Relaxed crystal structures

NaCu3Fe4O12 (Im-3), relaxed in r2SCAN:
{"group": "Im-3", "cell": {"a": 7.169}, "sites": [["Na", "2a", 0, 0, 0], ["Cu", "6b", 0, 0.5, 0.5], ["Fe", "8c", 0.25, 0.25, 0.25], ["O", "24g", 0, 0.1821, 0.3077]]}

Li3CuFe4O12 (Immm), relaxed in r2SCAN:
{"group": "Immm", "cell": {"a": 6.922, "b": 6.951, "c": 7.382}, "sites": [["Li", "2a", 0, 0, 0], ["Li", "2b", 0, 0.5, 0.5], ["Li", "2c", 0.5, 0.5, 0], ["Cu", "2d", 0.5, 0, 0.5], ["Fe", "8k", 0.25, 0.25, 0.25], ["O", "8l", 0, 0.297, 0.3159], ["O", "8m", 0.1907, 0, 0.1992], ["O", "8n", 0.1896, 0.3165, 0]]}

LiCu3Fe4O12 (Im-3), relaxed in r2SCAN+U:
{"group": "Im-3", "cell": {"a": 7.285}, "sites": [["Li", "2a", 0, 0, 0], ["Cu", "6b", 0, 0.5, 0.5], ["Fe", "8c", 0.25, 0.25, 0.25], ["O", "24g", 0, 0.1719, 0.3154]]}
